Relaxed crystal structures

LaPtSn (P63/mmc), relaxed in PBE:
{"group": "P6_3/mmc", "cell": {"a": 4.756, "c": 7.649}, "sites": [["La", "2a", 0, 0, 0], ["Pt", "2c", "1/3", "2/3", 0.25], ["Sn", "2d", "1/3", "2/3", 0.75]]}

LaCdSn (P63/mmc), relaxed in PBE:
{"group": "P6_3/mmc", "cell": {"a": 5.001, "c": 7.801}, "sites": [["La", "2a", 0, 0, 0], ["Cd", "2c", "1/3", "2/3", 0.25], ["Sn", "2d", "1/3", "2/3", 0.75]]}
